Ti2Al3 (Fdd2)

Ti2Al3 was derived from Nb2Al3 (Fdd2; itself a constructed crystal) by replacing Nb by Ti.

We optimised the atoms and lattice with plane-wave r2SCAN in our DFT code, keeping the symmetry. For comparison we relaxed it with PBEsol (our DFT code).

Computing times, on virtual CPUs of a shared AMD EPYC server
Method | k-points | One run
r2SCAN (our DFT code) | 7×7×7 | 62 s on 1 CPU
PBEsol (our DFT code) | 7×7×7 | 36 s on 1 CPU
MS2 (VASP) | 7×7×7 | not given
HSE06 (our DFT code) | 7×7×7 | 3 min on 6 CPUs
HISS+SOC (our DFT code) | 7×7×7 | 5.2 min on 16 CPUs
PBEsol+DMFT (w2dynamics) | 8×8×8 | not given
One run is the wall time to compute the 10-atom cell from scratch, at fixed geometry with those k-points, plus any analysis of its bands, orbitals and charges, which differs between methods. DMFT's k-points and times are for primitive cells, which can have fewer atoms, and one run covers its bands and all the iterations of its loop.

The resistivity is only the part that phonons cause in a perfect, ordered crystal, by the Boltzmann equation with harmonic phonons and no thermal expansion. In tests, half of 74 compounds measured 1.1 to 2 times r2SCAN's value, or 1.2 to 2.1 times PBEsol's, in part from their defects. A quarter measured more, carbides often several times as much, and a few about a third less than was computed. The mean over directions is the inverse of the mean conductivity, and is near a polycrystal's value.

The crystal is orthorhombic (Fdd2). Its primitive cell in fractional coordinates:
a, b, c = 7.085, 5.314, 8.032 Å; α, β, γ = 60.1°, 40.56°, 79.35°
Al 0.8949 0.8949 0.1051
Al 0.1449 0.1449 0.3551
Al 0.3124 0.6565 0.4682
Al 0.6565 0.3124 0.5629
Al 0.6871 0.7818 0.5935
Al 0.7818 0.6871 0.9376
Ti 0.746 0.2533 0.8596
Ti 0.2533 0.746 0.1411
Ti 0.1089 0.3904 0.9967
Ti 0.3904 0.1089 0.504

Property | Method and value
Formation energy (eV/atom) | r2SCAN gives −0.427, PBEsol gives −0.385
Volume per atom (Å³) | r2SCAN gives 16.01, PBEsol gives 15.83
Resistivity from phonons at 300 K (mean over directions), in μΩ cm | r2SCAN gives 29.5, PBEsol gives 32.2
Bulk modulus (GPa) | PBEsol gives 115

It has no band gap in r2SCAN, and the states at the Fermi level are mainly Ti d. It has none in HSE06 or HISS+SOC either. Dynamical mean-field theory (PBEsol+DMFT in w2dynamics; U = 3.7 eV and J = 0.57 eV on Ti d) describes the paramagnet at 600 K. Such results depend on U and J. The paramagnet is a Fermi liquid. It has a mass enhancement of 1.2 and no large unscreened d moment.

At 0 K, r2SCAN finds no imaginary vibration in a supercell of 80 atoms.